Relaxed crystal structures

BaY2Mo4O16 (C2/c), relaxed in r2SCAN+rVV10:
{"group": "C2/c", "cell": {"a": 5.181, "b": 12.502, "c": 19.188, "beta": 92.03}, "sites": [["Ba", "4e", 0, 0.0343, 0.25], ["Y", "8f", 0.0025, 0.1476, 0.468], ["Mo", "8f", 0.003, 0.2558, 0.8512], ["Mo", "8f", 0.0139, 0.4408, 0.0924], ["O", "8f", 0.1284, 0.4171, 0.3299], ["O", "8f", 0.1394, 0.1341, 0.8279], ["O", "8f", 0.159, 0.3298, 0.044], ["O", "8f", 0.1715, 0.2382, 0.5677], ["O", "8f", 0.2121, 0.2984, 0.7135], ["O", "8f", 0.229, 0.4502, 0.6046], ["O", "8f", 0.2386, 0.1501, 0.1339], ["O", "8f", 0.2441, 0.0173, 0.5351]]}

KYMo2O8 (Pbcn), relaxed in r2SCAN+rVV10:
{"group": "Pbcn", "cell": {"a": 5.056, "b": 17.993, "c": 7.916}, "sites": [["K", "4c", 0, 0.2295, 0.75], ["Y", "4c", 0, 0.0064, 0.25], ["Mo", "8d", 0.5201, 0.1026, 0.9841], ["O", "8d", 0.2505, 0.0343, 1.0044], ["O", "8d", 0.7304, 0.102, 0.1625], ["O", "8d", 0.7416, 0.0943, 0.8086], ["O", "8d", 0.3892, 0.1907, 0.976]]}

YMoB4 (Pbam), relaxed in r2SCAN+rVV10:
{"group": "Pbam", "cell": {"a": 6.017, "b": 11.624, "c": 3.615}, "sites": [["Y", "4g", 0.1272, 0.1496, 0], ["Mo", "4g", 0.1286, 0.417, 0], ["B", "4h", 0.286, 0.3141, 0.5], ["B", "4h", 0.3663, 0.4681, 0.5], ["B", "4h", 0.3861, 0.0474, 0.5], ["B", "4h", 0.4759, 0.1934, 0.5]]}

YMoSbO7 (P-3), relaxed in r2SCAN+rVV10:
{"group": "P-3", "cell": {"a": 5.307, "c": 12.35}, "sites": [["Y", "2c", 0, 0, 0.2113], ["Sb", "2d", "1/3", "2/3", -0.0006], ["Mo", "2d", "1/3", "2/3", 0.3631], ["O", "6g", 0.3655, -0.0006, 0.0867], ["O", "6g", 0.3167, 0.3471, 0.3073], ["O", "2d", "1/3", "2/3", 0.5003]]}

YTiNbMo2O12 (Cm), relaxed in r2SCAN+rVV10:
{"group": "Cm", "cell": {"a": 9.754, "b": 3.737, "c": 13.623, "beta": 115.63}, "sites": [["Y", "2a", 0.0321, 0, 0.0232], ["Ti", "2a", 0.8218, 0, 0.1983], ["Nb", "2a", 0.1838, 0, 0.8139], ["Mo", "2a", 0.1778, 0, 0.3301], ["Mo", "2a", 0.8121, 0, 0.6647], ["O", "2a", 0.9728, 0, 0.1581], ["O", "2a", 0.0246, 0, 0.8504], ["O", "2a", 0.663, 0, 0.0601], ["O", "2a", 0.35, 0, 0.9442], ["O", "2a", 0.2806, 0, 0.2167], ["O", "2a", 0.697, 0, 0.7715], ["O", "2a", 0.015, 0, 0.3539], ["O", "2a", 0.9777, 0, 0.6467], ["O", "2a", 0.3235, 0, 0.4549], ["O", "2a", 0.6701, 0, 0.5401], ["O", "2a", 0.6888, 0, 0.2933], ["O", "2a", 0.3053, 0, 0.707]]}

YMoBO6 (P21), relaxed in r2SCAN:
{"group": "P2_1", "cell": {"a": 5.874, "b": 4.039, "c": 9.957, "beta": 117.12}, "sites": [["Y", "2a", 0.5608, 0.02, 0.1926], ["B", "2a", 0.1204, 0.5967, 0.004], ["Mo", "2a", 0.1377, 0.4206, 0.3587], ["O", "2a", 0.1086, -0.0716, 0.0378], ["O", "2a", 0.3316, 0.4915, 0], ["O", "2a", 0.7933, 0.5052, 0.2547], ["O", "2a", 0.3256, 0.484, 0.2621], ["O", "2a", 0.2987, 0.5024, 0.5534], ["O", "2a", 0.1029, 0.9886, 0.3446]]}

Y2Ti3Mo5O24 (P1), relaxed in r2SCAN+rVV10:
{"group": "P1", "cell": {"a": 5.183, "b": 7.43, "c": 13.595, "alpha": 90.02, "beta": 113.67, "gamma": 110.96}, "sites": [["Y", "1a", 0.0478, 0.0042, 0.0227], ["Y", "1a", 0.066, 0.5231, 0.0173], ["Ti", "1a", 0.6378, 0.4082, 0.1941], ["Ti", "1a", 0.6458, 0.9116, 0.2004], ["Mo", "1a", 0.3679, 0.0931, 0.8115], ["Ti", "1a", 0.3679, 0.5917, 0.8144], ["Mo", "1a", 0.3592, 0.0902, 0.3324], ["Mo", "1a", 0.3537, 0.5874, 0.3295], ["Mo", "1a", 0.6473, 0.4144, 0.6709], ["Mo", "1a", 0.6148, 0.901, 0.6634], ["O", "1a", 0.939, 0.484, 0.1528], ["O", "1a", 0.9518, 0.9871, 0.1608], ["O", "1a", 0.0669, 0.0178, 0.8513], ["O", "1a", 0.0489, 0.5104, 0.8467], ["O", "1a", 0.3104, 0.3231, 0.0579], ["O", "1a", 0.3327, 0.8369, 0.0595], ["O", "1a", 0.6884, 0.1686, 0.9382], ["O", "1a", 0.696, 0.6762, 0.9399], ["O", "1a", 0.5679, 0.1415, 0.2194], ["O", "1a", 0.5586, 0.6392, 0.215], ["O", "1a", 0.3944, 0.3397, 0.7762], ["O", "1a", 0.3912, 0.8559, 0.7727], ["O", "1a", 0.0301, 0.0058, 0.3559], ["O", "1a", 0.0228, 0.507, 0.3512], ["O", "1a", 0.9691, 0.4921, 0.6467], ["O", "1a", 0.9554, 0.9894, 0.6486], ["O", "1a", 0.652, 0.1628, 0.4571], ["O", "1a", 0.6432, 0.6601, 0.4551], ["O", "1a", 0.3529, 0.3389, 0.5476], ["O", "1a", 0.3327, 0.8311, 0.5384], ["O", "1a", 0.3743, 0.3429, 0.293], ["O", "1a", 0.3782, 0.8444, 0.2933], ["O", "1a", 0.6124, 0.151, 0.71], ["O", "1a", 0.6154, 0.656, 0.7113]]}

LiYMo3O8 (P3m1), relaxed in r2SCAN+rVV10:
{"group": "P3m1", "cell": {"a": 5.765, "c": 5.16}, "sites": [["Li", "1b", "1/3", "2/3", 0.42], ["Y", "1c", "2/3", "1/3", 0.4527], ["Mo", "3d", 0.1462, 0.8538, -0.0218], ["O", "1a", 0, 0, 0.2552], ["O", "3d", 0.489, 0.511, 0.1941], ["O", "1b", "1/3", "2/3", 0.78], ["O", "3d", 0.8361, 0.1639, 0.7478]]}

KYMo3O8 (R-3m), relaxed in r2SCAN+rVV10:
{"group": "R-3m", "cell": {"a": 5.804, "c": 35.425}, "sites": [["K", "6c", 0, 0, 0.1706], ["Y", "6c", 0, 0, 0.6728], ["Mo", "18h", 0.1449, 0.8551, 0.0759], ["O", "6c", 0, 0, 0.0356], ["O", "18h", 0.4879, 0.5121, 0.0417], ["O", "6c", 0, 0, 0.4355], ["O", "18h", 0.8393, 0.1607, 0.109]]}

YInMo3O8 (R-3m), relaxed in r2SCAN+rVV10:
{"group": "R-3m", "cell": {"a": 5.769, "c": 36.602}, "sites": [["In", "6c", 0, 0, 0.1829], ["Y", "6c", 0, 0, 0.6724], ["Mo", "18h", 0.1456, 0.8544, 0.0739], ["O", "6c", 0, 0, 0.0349], ["O", "18h", 0.4881, 0.5119, 0.0405], ["O", "6c", 0, 0, 0.4324], ["O", "18h", 0.8352, 0.1648, 0.1056]]}

Li2Y2Sn2Mo9O24 (R3m), relaxed in r2SCAN+rVV10:
{"group": "R3m", "cell": {"a": 5.74, "c": 51.153}, "sites": [["Li", "3a", 0, 0, 0.3791], ["Li", "3a", 0, 0, 0.4804], ["Y", "3a", 0, 0, 0.7163], ["Y", "3a", 0, 0, 0.8175], ["Sn", "3a", 0, 0, 0.9147], ["Sn", "3a", 0, 0, 0.6174], ["Mo", "9b", 0.1483, 0.8517, 0.0006], ["Mo", "9b", 0.1466, 0.8534, 0.1022], ["Mo", "9b", 0.1465, 0.8535, 0.2035], ["O", "3a", 0, 0, 0.0283], ["O", "3a", 0, 0, 0.1301], ["O", "3a", 0, 0, 0.2316], ["O", "3a", 0, 0, 0.3147], ["O", "3a", 0, 0, 0.4153], ["O", "3a", 0, 0, 0.5168], ["O", "9b", 0.4895, 0.5105, 0.0226], ["O", "9b", 0.4895, 0.5105, 0.1239], ["O", "9b", 0.4983, 0.5017, 0.2237], ["O", "9b", 0.8327, 0.1673, 0.9773], ["O", "9b", 0.8362, 0.1638, 0.0787], ["O", "9b", 0.8385, 0.1615, 0.1796]]}

Li2Y2Ge2Mo9O24 (R3m), relaxed in r2SCAN+rVV10:
{"group": "R3m", "cell": {"a": 5.724, "c": 50.022}, "sites": [["Li", "3a", 0, 0, 0.3777], ["Li", "3a", 0, 0, 0.4817], ["Y", "3a", 0, 0, 0.715], ["Y", "3a", 0, 0, 0.8188], ["Ge", "3a", 0, 0, 0.914], ["Ge", "3a", 0, 0, 0.6182], ["Mo", "9b", 0.1489, 0.8511, -0.0021], ["Mo", "9b", 0.1468, 0.8532, 0.1022], ["Mo", "9b", 0.1462, 0.8538, 0.206], ["O", "3a", 0, 0, 0.0261], ["O", "3a", 0, 0, 0.1307], ["O", "3a", 0, 0, 0.2346], ["O", "3a", 0, 0, 0.3118], ["O", "3a", 0, 0, 0.4147], ["O", "3a", 0, 0, 0.519], ["O", "9b", 0.4893, 0.5107, 0.0206], ["O", "9b", 0.4896, 0.5104, 0.1244], ["O", "9b", 0.5049, 0.4951, 0.2263], ["O", "9b", 0.8274, 0.1726, 0.9745], ["O", "9b", 0.8361, 0.1639, 0.0781], ["O", "9b", 0.8391, 0.1609, 0.1814]]}

Y5Mo2O12 (C2/m), relaxed in r2SCAN+rVV10:
{"group": "C2/m", "cell": {"a": 12.233, "b": 5.694, "c": 7.494, "beta": 108.07}, "sites": [["Y", "4i", 0.1941, 0, 0.3604], ["Y", "4i", 0.1849, 0, 0.8223], ["Y", "2d", 0, 0.5, 0.5], ["Mo", "4g", 0, 0.2833, 0], ["O", "8j", 0.1634, 0.2443, 0.0821], ["O", "8j", 0.3451, 0.2522, 0.4248], ["O", "4i", 0.0009, 0, 0.1825], ["O", "4i", 0.4998, 0, 0.2051]]}

CsYMo2O8 (Pccm), relaxed in r2SCAN+rVV10:
{"group": "Pccm", "cell": {"a": 9.479, "b": 5.025, "c": 7.914}, "sites": [["Cs", "2f", 0.5, 0, 0.25], ["Y", "2e", 0, 0, 0.25], ["Mo", "4q", 0.1954, 0.5219, 0], ["O", "4q", 0.0638, 0.2517, 0], ["O", "8r", 0.1885, 0.7397, 0.1769], ["O", "4q", 0.3609, 0.3831, 0]]}

CsYMo2O8 (P2/c), relaxed in r2SCAN+rVV10:
{"group": "P2/c", "cell": {"a": 9.51, "b": 5.024, "c": 7.902, "beta": 92.7}, "sites": [["Cs", "2f", 0.5, -0.0505, 0.25], ["Y", "2e", 0, 0.0009, 0.25], ["Mo", "4g", 0.1956, 0.5211, 0.0113], ["O", "4g", 0.0643, 0.251, 0.0039], ["O", "4g", 0.1872, 0.7379, 0.1885], ["O", "4g", 0.189, 0.7407, 0.8348], ["O", "4g", 0.3613, 0.3842, 0.0232]]}

Li2Y2Ge2Mo9O24 (R3m), relaxed in r2SCAN:
{"group": "R3m", "cell": {"a": 5.735, "c": 51.015}, "sites": [["Li", "3a", 0, 0, 0.3787], ["Li", "3a", 0, 0, 0.481], ["Y", "3a", 0, 0, 0.7161], ["Y", "3a", 0, 0, 0.8182], ["Ge", "3a", 0, 0, 0.9116], ["Ge", "3a", 0, 0, 0.6209], ["Mo", "9b", 0.1489, 0.8511, -0.0004], ["Mo", "9b", 0.1468, 0.8532, 0.1022], ["Mo", "9b", 0.1462, 0.8538, 0.2045], ["O", "3a", 0, 0, 0.0271], ["O", "3a", 0, 0, 0.1302], ["O", "3a", 0, 0, 0.2324], ["O", "3a", 0, 0, 0.314], ["O", "3a", 0, 0, 0.4152], ["O", "3a", 0, 0, 0.5179], ["O", "9b", 0.4894, 0.5106, 0.0219], ["O", "9b", 0.4897, 0.5103, 0.124], ["O", "9b", 0.5049, 0.4951, 0.2243], ["O", "9b", 0.8274, 0.1726, 0.9767], ["O", "9b", 0.8362, 0.1638, 0.0786], ["O", "9b", 0.8391, 0.1609, 0.1803]]}

Li2Y2Ge2Mo9O24 (R-3m), relaxed in r2SCAN+rVV10:
{"group": "R-3m", "cell": {"a": 5.722, "c": 100.643}, "sites": [["Li", "6c", 0, 0, 0.4445], ["Li", "6c", 0, 0, 0.3928], ["Y", "6c", 0, 0, 0.7755], ["Y", "6c", 0, 0, 0.7239], ["Ge", "6c", 0, 0, 0.6767], ["Ge", "6c", 0, 0, 0.8236], ["Mo", "18h", 0.1493, 0.8507, 0.1343], ["Mo", "18h", 0.1471, 0.8529, 0.0825], ["Mo", "18h", 0.1467, 0.8533, 0.0308], ["O", "6c", 0, 0, 0.1204], ["O", "6c", 0, 0, 0.0683], ["O", "6c", 0, 0, 0.0167], ["O", "6c", 0, 0, 0.4774], ["O", "6c", 0, 0, 0.4262], ["O", "6c", 0, 0, 0.3744], ["O", "18h", 0.4898, 0.5102, 0.1232], ["O", "18h", 0.4901, 0.5099, 0.0716], ["O", "18h", 0.5052, 0.4948, 0.021], ["O", "18h", 0.8274, 0.1726, 0.1461], ["O", "18h", 0.8367, 0.1633, 0.0946], ["O", "18h", 0.8396, 0.1604, 0.0432]]}

Li2Y2Ge2Mo9O24 (P3m1), relaxed in r2SCAN+rVV10:
{"group": "P3m1", "cell": {"a": 5.745, "c": 16.566}, "sites": [["Li", "1b", "1/3", "2/3", 0.1321], ["Li", "1b", "1/3", "2/3", 0.4474], ["Y", "1c", "2/3", "1/3", 0.1454], ["Y", "1c", "2/3", "1/3", 0.4563], ["Ge", "1c", "2/3", "1/3", 0.7293], ["Ge", "1c", "2/3", "1/3", 0.8745], ["Mo", "3d", 0.1483, 0.8517, 0.9941], ["Mo", "3d", 0.1465, 0.8535, 0.3076], ["Mo", "3d", 0.1436, 0.8564, 0.6204], ["O", "1a", 0, 0, 0.0793], ["O", "1a", 0, 0, 0.3937], ["O", "1a", 0, 0, 0.707], ["O", "1b", "1/3", "2/3", 0.9365], ["O", "1b", "1/3", "2/3", 0.2447], ["O", "1b", "1/3", "2/3", 0.5624], ["O", "3d", 0.4922, 0.5078, 0.0608], ["O", "3d", 0.4889, 0.5111, 0.3749], ["O", "3d", 0.5026, 0.4974, 0.6873], ["O", "3d", 0.8322, 0.1678, 0.9135], ["O", "3d", 0.8362, 0.1638, 0.2353], ["O", "3d", 0.8378, 0.1622, 0.5457]]}
